Relaxed structures from a DFT study of a free-standing 0.76 nm diameter [110] nanowire of TiAl (P4/mmm); indices of the four-atom cell, 8 atoms per repeat

They can include metastable forms, forms that only their symmetry keeps from distorting, and reference structures, such as a clean host or a free molecule. Many lattices were held, and may come from another functional.

A wire (4 Al and 4 Ti atoms), relaxed in PBEsol:
8
Lattice="2.8119 0 0 0 18.1 0 0 -9.05 15.6751" pbc="T F F"
Ti 1.406 3.195 5.469
Ti 1.406 5.855 5.469
Al 0 1.79 7.333
Al 0 7.26 7.332
Al 0 4.525 7.353
Ti 1.406 3.135 9.266
Ti 1.406 5.915 9.266
Al 0 4.525 11.212

A wire (4 Al and 4 Ti atoms), relaxed in r2SCAN:
8
Lattice="2.8119 0 0 0 18.1 0 0 -9.05 15.6751" pbc="T F F"
Ti 1.406 3.19 5.456
Ti 1.406 5.86 5.456
Al 0 1.783 7.328
Al 0 7.268 7.328
Al 0 4.525 7.354
Ti 1.406 3.11 9.277
Ti 1.406 5.94 9.277
Al 0 4.525 11.225

A wire (4 Al and 4 Ti atoms, net moment 6.2 μB), relaxed in r2SCAN:
8
Lattice="2.8119 0 0 0 18.1 0 0 -9.05 15.6751" pbc="T F F"
Ti 1.406 3.174 5.403
Ti 1.406 5.876 5.403
Al 0 1.785 7.323
Al 0 4.525 7.348
Al 0 7.265 7.324
Ti 1.406 3.148 9.313
Ti 1.406 5.902 9.313
Al 0 4.525 11.273
